Relaxed crystal structures

Rb2U3O10 (I4/mmm), relaxed in r2SCAN+U:
{"group": "I4/mmm", "cell": {"a": 4.268, "c": 25.285}, "sites": [["U", "2a", 0, 0, 0], ["U", "4e", 0, 0, 0.1751], ["Rb", "4e", 0.5, 0.5, 0.0873], ["O", "4c", 0, 0.5, 0], ["O", "4e", 0, 0, 0.0785], ["O", "8g", 0, 0.5, 0.1621], ["O", "4e", 0, 0, 0.2469]]}

Na2U3O10 (I4/mmm), no spin, relaxed in r2SCAN+U:
{"group": "I4/mmm", "cell": {"a": 4.219, "c": 24.179}, "sites": [["U", "2a", 0, 0, 0], ["U", "4e", 0, 0, 0.1754], ["Na", "4e", 0.5, 0.5, 0.105], ["O", "4c", 0, 0.5, 0], ["O", "4e", 0, 0, 0.0824], ["O", "8g", 0, 0.5, 0.1582], ["O", "4e", 0, 0, 0.2512]]}
